Relaxed surfaces of NiPt (P4/mmm)

Miller indices refer to the conventional cell with roughly a = 2.7 Å, c = 3.6 Å. A slab's termination, or an adsorbate's site, needn't be the most stable one. Unless it was free, the lattice is the bulk crystal's, which may come from another functional.

A (110) slab (7 Ni and 7 Pt atoms, net moment 9.2 μB), relaxed in r2SCAN:
14
Lattice="3.5723 0 0 0 3.8324 0 0 0 25.7173" pbc="T T F"
Pt 1.786 1.916 7.143
Ni 0 0 7.191
Pt 1.786 0 9.026
Ni 0 1.916 9.012
Pt 1.786 1.916 10.938
Ni 0 0 10.959
Pt 1.786 0 12.859
Ni 0 1.916 12.859
Ni 0 0 14.759
Pt 1.786 1.916 14.779
Pt 1.786 0 16.691
Ni 0 1.916 16.705
Ni 0 0 18.526
Pt 1.786 1.916 18.574

A (211) slab (18 Ni and 18 Pt atoms, net moment 24.1 μB), relaxed in r2SCAN:
36
Lattice="5.2392 0 0 2.0681 8.726 0 0 0 24.5491" pbc="T T F"
Ni 5.126 0.105 7.305
Pt 4.583 8.647 7.296
Pt 2.377 6.467 8.217
Pt 1.182 2.024 8.315
Ni 3.806 2.011 8.289
Ni 4.986 6.342 8.313
Pt 5.033 4.018 9.31
Ni 2.459 4.072 9.287
Ni 3.451 8.434 9.514
Pt 6.086 8.371 9.485
Ni 6.343 5.98 10.459
Pt 3.712 6.051 10.504
Pt 2.637 1.715 10.604
Ni 5.244 1.687 10.6
Pt 1.236 3.716 11.678
Ni 3.867 3.716 11.665
Pt 2.221 8.03 11.752
Ni 4.838 8.07 11.756
Ni 2.469 5.706 12.793
Pt 5.087 5.745 12.797
Ni 1.372 1.334 12.884
Pt 4.003 1.333 12.871
Pt 2.602 3.335 13.945
Ni 5.235 3.363 13.949
Pt 3.596 7.725 14.045
Ni 6.203 7.795 14.09
Ni 3.856 5.342 15.035
Pt 6.461 5.404 15.064
Pt 5.445 1.032 15.239
Ni 2.78 0.977 15.262
Pt 4.057 3.025 16.234
Ni 2.322 7.434 16.237
Ni 1.433 3.039 16.26
Pt 4.931 7.308 16.332
Ni 5.352 4.944 17.244
Pt 2.724 5.128 17.253

A (312) slab (14 Ni and 14 Pt atoms, net moment 19.1 μB), relaxed in r2SCAN:
28
Lattice="5.2392 0 0 -0.3677 6.4808 0 0 0 24.2642" pbc="T T F"
Pt 2.626 0.031 7.218
Ni 0.001 0.092 7.278
Pt 1.235 2.213 7.895
Ni 3.883 2.192 7.902
Pt -0.15 4.356 8.547
Ni 2.513 4.365 8.623
Ni 1.404 0.094 9.43
Pt 4.023 0.029 9.483
Ni 0.039 2.277 10.188
Pt 2.663 2.307 10.204
Ni 3.87 4.436 10.961
Pt 1.242 4.485 10.959
Pt 0.176 0.153 11.755
Ni 2.795 0.174 11.775
Ni 1.411 2.331 12.49
Pt 4.029 2.351 12.51
Ni -0.033 4.55 13.304
Pt 2.596 4.501 13.305
Pt 1.542 0.198 14.061
Ni 4.166 0.228 14.076
Ni 2.801 2.411 14.835
Pt 0.182 2.475 14.781
Ni 1.325 4.621 15.641
Pt 3.987 4.63 15.717
Ni 0.322 0.313 16.362
Pt 2.97 0.292 16.369
Ni 4.204 2.413 16.987
Pt 1.58 2.474 17.046

A (320) slab (28 Ni and 28 Pt atoms, net moment 36.9 μB), relaxed in r2SCAN:
56
Lattice="7.1446 0 0 0 9.7708 0 0 0 24.7424" pbc="T T F"
Ni 0 0.046 7.47
Pt 1.756 1.902 7.589
Pt 5.388 1.902 7.589
Ni 0 3.747 7.978
Ni 3.572 3.758 7.962
Pt 1.729 5.645 8.27
Pt 5.416 5.645 8.27
Ni 3.572 7.432 8.683
Ni 0 7.562 8.652
Pt 1.915 9.332 8.934
Pt 5.23 9.332 8.934
Ni 3.572 1.52 9.348
Ni 0 1.466 9.384
Pt 1.805 3.419 9.767
Pt 5.339 3.419 9.767
Ni 0 5.297 10.142
Ni 3.572 5.291 10.091
Pt 1.789 7.156 10.497
Pt 5.356 7.156 10.497
Ni 0 9.047 10.787
Ni 3.572 9.017 10.9
Pt 1.803 1.147 11.232
Pt 5.342 1.147 11.232
Ni 0 3.012 11.623
Ni 3.572 3.003 11.662
Pt 1.811 4.879 12.014
Pt 5.333 4.879 12.014
Ni 0 6.754 12.371
Ni 3.572 6.775 12.372
Pt 1.761 8.649 12.728
Pt 5.384 8.649 12.728
Ni 3.572 0.746 13.12
Ni 0 0.755 13.081
Pt 1.769 2.611 13.511
Pt 5.375 2.611 13.511
Ni 0 4.512 13.842
Ni 3.572 4.482 13.956
Pt 1.784 6.373 14.246
Pt 5.361 6.373 14.246
Ni 3.572 8.232 14.601
Ni 0 8.238 14.652
Pt 1.767 0.339 14.975
Pt 5.378 0.339 14.975
Ni 0 2.238 15.395
Ni 3.572 2.292 15.359
Pt 1.658 4.197 15.808
Pt 5.487 4.197 15.808
Ni 3.572 5.967 16.09
Ni 0 6.097 16.059
Pt 1.843 7.884 16.472
Pt 5.301 7.884 16.472
Ni 0 0 16.78
Ni 3.572 0.011 16.764
Pt 1.816 1.856 17.153
Pt 5.329 1.856 17.153
Ni 3.572 3.712 17.272

A (210) slab (18 Ni and 18 Pt atoms, net moment 23.8 μB), relaxed in r2SCAN:
36
Lattice="6.0596 0 0 0 7.1446 0 0 0 25.1273" pbc="T T F"
Ni 6.02 0 7.472
Pt 1.85 1.669 7.802
Pt 1.85 5.475 7.802
Ni 3.711 0 8.402
Ni 3.524 3.572 8.404
Pt 5.417 1.928 8.871
Pt 5.417 5.217 8.871
Ni 1.269 3.572 9.448
Ni 1.16 0 9.564
Pt 3.064 1.796 10.172
Pt 3.064 5.348 10.172
Ni 4.891 0 10.699
Ni 4.857 3.572 10.782
Pt 0.619 1.814 11.35
Pt 0.619 5.331 11.35
Ni 2.427 0 11.938
Ni 2.423 3.572 11.982
Pt 4.242 1.786 12.564
Pt 4.242 5.358 12.564
Ni 0.001 0 13.146
Ni 6.056 3.572 13.189
Pt 1.804 1.758 13.777
Pt 1.804 5.386 13.777
Ni 3.627 0 14.345
Ni 3.592 3.572 14.429
Pt 5.419 1.776 14.956
Pt 5.419 5.368 14.956
Ni 1.263 3.572 15.564
Ni 1.155 0 15.679
Pt 3.066 1.645 16.256
Pt 3.066 5.5 16.256
Ni 4.959 0 16.724
Ni 4.773 3.572 16.725
Pt 0.574 1.903 17.326
Pt 0.574 5.242 17.326
Ni 2.463 3.572 17.655

A (321) slab (14 Ni and 14 Pt atoms, net moment 18.5 μB), relaxed in r2SCAN:
28
Lattice="5.2392 0 0 -1.7694 6.808 0 0 0 23.7815" pbc="T T F"
Pt 0.835 6.751 7.228
Ni -0.011 0.04 7.302
Ni 1.064 4.309 7.926
Pt 3.687 4.324 7.876
Ni 3.881 1.81 8.486
Pt 1.247 1.858 8.487
Ni -0.363 6.098 9.358
Pt 2.264 6.1 9.375
Pt -0.165 3.542 10.03
Ni 2.468 3.559 10.023
Ni 0.019 1.082 10.779
Pt 2.629 1.084 10.79
Ni 1.022 5.37 11.535
Pt 3.654 5.375 11.537
Pt 1.218 2.876 12.244
Ni 3.849 2.881 12.246
Ni 1.383 0.361 13.003
Pt 4.012 0.359 12.991
Pt -0.203 4.709 13.751
Ni 2.403 4.692 13.759
Ni -0.005 2.153 14.423
Pt 2.608 2.151 14.406
Pt -1.614 6.393 15.294
Ni 0.991 6.441 15.296
Pt 1.185 3.927 15.905
Ni 3.808 3.942 15.855
Ni 1.413 1.403 16.48
Pt 4.037 1.5 16.553

A (203) slab (24 Ni and 24 Pt atoms, net moment 32.9 μB), relaxed in r2SCAN:
48
Lattice="5.4199 0 0 0 10.8231 0 0 0 24.9534" pbc="T T F"
Ni 0 0.072 7.28
Pt 1.365 2.249 7.644
Pt 4.055 2.249 7.644
Ni 0 4.359 8.027
Ni 2.71 4.37 8.033
Pt 1.35 6.583 8.457
Pt 4.07 6.583 8.457
Ni 0 8.749 8.836
Ni 2.71 8.704 8.879
Pt 1.375 0.067 9.301
Pt 4.045 0.067 9.301
Ni 0 2.302 9.801
Ni 2.71 2.307 9.815
Pt 1.355 4.534 10.263
Pt 4.065 4.534 10.263
Ni 0 6.773 10.637
Ni 2.71 6.759 10.641
Pt 1.358 8.959 11.153
Pt 4.062 8.959 11.153
Ni 0 0.323 11.585
Ni 2.71 0.328 11.566
Pt 1.356 2.523 12.05
Pt 4.064 2.523 12.05
Ni 0 4.724 12.473
Ni 2.71 4.709 12.48
Pt 1.354 6.91 12.904
Pt 4.065 6.91 12.904
Ni 0 9.105 13.387
Ni 2.71 9.109 13.369
Pt 1.352 0.474 13.801
Pt 4.068 0.474 13.801
Ni 0 2.673 14.312
Ni 2.71 2.66 14.317
Pt 1.355 4.899 14.691
Pt 4.065 4.899 14.691
Ni 0 7.125 15.139
Ni 2.71 7.13 15.152
Pt 1.335 9.366 15.652
Pt 4.085 9.366 15.652
Ni 0 0.729 16.075
Ni 2.71 0.684 16.118
Pt 1.36 2.85 16.496
Pt 4.06 2.85 16.496
Ni 0 5.063 16.921
Ni 2.71 5.074 16.926
Pt 1.345 7.183 17.31
Pt 4.075 7.183 17.31
Ni 2.71 9.36 17.673

A (001) slab (4 Ni and 4 Pt atoms, net moment 5.2 μB), relaxed in r2SCAN with the first 4 atoms held:
8
Lattice="2.7099 0 0 0 2.7099 0 0 0 26.723" pbc="T T F"
Ni 0 0 10.682
Pt 1.355 1.355 12.468
Ni 0 0 14.255
Pt 1.355 1.355 16.041
Ni 0 0 7.197
Pt 1.355 1.355 8.872
Ni 0 0 17.847
Pt 1.355 1.355 19.563

A (102) slab (14 Ni and 14 Pt atoms, net moment 19 μB), relaxed in r2SCAN:
28
Lattice="5.4199 0 0 2.7099 6.4913 0 0 0 24.6594" pbc="T T F"
Ni 2.71 6.458 7.297
Pt 4.077 4.342 7.93
Pt 6.763 4.342 7.93
Ni 5.42 2.267 8.543
Ni 2.71 2.323 8.584
Pt 1.377 0.219 9.303
Pt 4.043 0.219 9.303
Ni 5.42 4.541 10.085
Ni 2.71 4.558 10.079
Pt 1.357 2.408 10.863
Pt 4.063 2.408 10.863
Ni 2.71 0.292 11.564
Ni 5.42 0.298 11.584
Pt 4.069 4.674 12.33
Pt 6.771 4.674 12.33
Ni 2.71 2.558 13.076
Ni 5.42 2.564 13.095
Pt 1.353 0.449 13.796
Pt 4.067 0.449 13.796
Ni 2.71 4.79 14.58
Ni 5.42 4.807 14.575
Pt 1.333 2.637 15.356
Pt 4.087 2.637 15.356
Ni 5.42 0.533 16.075
Ni 2.71 0.589 16.116
Pt 4.077 5.005 16.729
Pt 6.763 5.005 16.729
Ni 2.71 2.889 17.363

A (203) slab (24 Ni and 24 Pt atoms, net moment 32.7 μB), relaxed in r2SCAN:
48
Lattice="2.7099 0 0 0 21.6462 0 0 0 24.9534" pbc="T T F"
Pt 1.355 0.262 7.218
Ni 0 2.349 7.653
Ni 0 13.2 7.685
Pt 1.355 15.375 7.982
Pt 1.355 4.563 8.062
Ni 0 17.505 8.412
Ni 0 6.707 8.481
Pt 1.355 19.687 8.769
Pt 1.355 8.936 8.907
Ni 0 11.072 9.279
Ni 0 0.264 9.359
Pt 1.355 13.239 9.787
Pt 1.355 2.513 9.891
Ni 0 15.513 10.176
Ni 0 4.707 10.26
Pt 1.355 6.892 10.709
Pt 1.355 17.742 10.658
Ni 0 9.128 11.094
Ni 0 19.915 11.074
Pt 1.355 0.444 11.575
Pt 1.355 11.329 11.637
Ni 0 13.508 12.016
Ni 0 2.659 12.103
Pt 1.355 15.689 12.427
Pt 1.355 4.889 12.527
Ni 0 7.07 12.938
Ni 0 17.92 12.851
Pt 1.355 9.249 13.317
Pt 1.355 20.135 13.378
Ni 0 0.664 13.879
Ni 0 11.45 13.86
Pt 1.355 13.686 14.245
Pt 1.355 2.836 14.295
Ni 0 15.871 14.693
Ni 0 5.065 14.778
Pt 1.355 18.065 15.062
Pt 1.355 7.339 15.166
Ni 0 20.314 15.595
Ni 0 9.506 15.674
Pt 1.355 11.643 16.047
Pt 1.355 0.891 16.184
Ni 0 3.073 16.542
Ni 0 13.871 16.472
Pt 1.355 16.016 16.891
Pt 1.355 5.204 16.971
Ni 0 7.379 17.268
Ni 0 18.229 17.3
Pt 1.355 20.316 17.736

A (221) slab (24 Ni and 24 Pt atoms, net moment 32.1 μB), relaxed in r2SCAN:
48
Lattice="7.6649 0 0 1.9162 7.3971 0 0 0 25.3248" pbc="T T F"
Ni 7.641 0 7.361
Pt 1.871 1.785 7.669
Pt 5.798 1.776 7.667
Ni 3.816 3.409 8.142
Ni 7.668 3.456 8.077
Pt 1.911 5.141 8.439
Pt 5.737 5.128 8.518
Ni 3.831 6.884 8.864
Ni 7.649 6.862 8.891
Pt 3.833 1.208 9.394
Pt 7.661 1.192 9.491
Ni 1.934 2.948 9.918
Ni 5.705 2.958 9.92
Pt 3.816 4.747 10.345
Pt 7.672 4.671 10.315
Ni 1.889 6.389 10.802
Ni 5.768 6.4 10.761
Pt 1.921 0.684 11.269
Pt 5.741 0.753 11.297
Ni 3.825 2.459 11.73
Ni 7.674 2.464 11.774
Pt 1.91 4.19 12.188
Pt 5.751 4.21 12.21
Ni 7.657 5.909 12.649
Ni 3.84 5.907 12.676
Pt 3.83 0.209 13.115
Pt 7.671 0.229 13.137
Ni 1.907 1.955 13.551
Ni 5.756 1.96 13.595
Pt 3.84 3.666 14.027
Pt 7.66 3.735 14.056
Ni 1.944 5.427 14.522
Ni 5.73 5.416 14.564
Pt 3.826 7.145 15.01
Pt 7.682 7.068 14.98
Ni 3.876 1.461 15.405
Ni 7.647 1.471 15.407
Pt 1.92 3.226 15.833
Pt 5.748 3.21 15.931
Ni 3.848 4.954 16.433
Ni 7.666 4.932 16.461
Pt 5.76 6.688 16.807
Pt 1.921 6.674 16.886
Ni 1.913 0.963 17.248
Ni 5.766 1.009 17.182
Pt 3.783 2.643 17.658
Pt 7.71 2.633 17.655
Ni 1.94 4.419 17.964
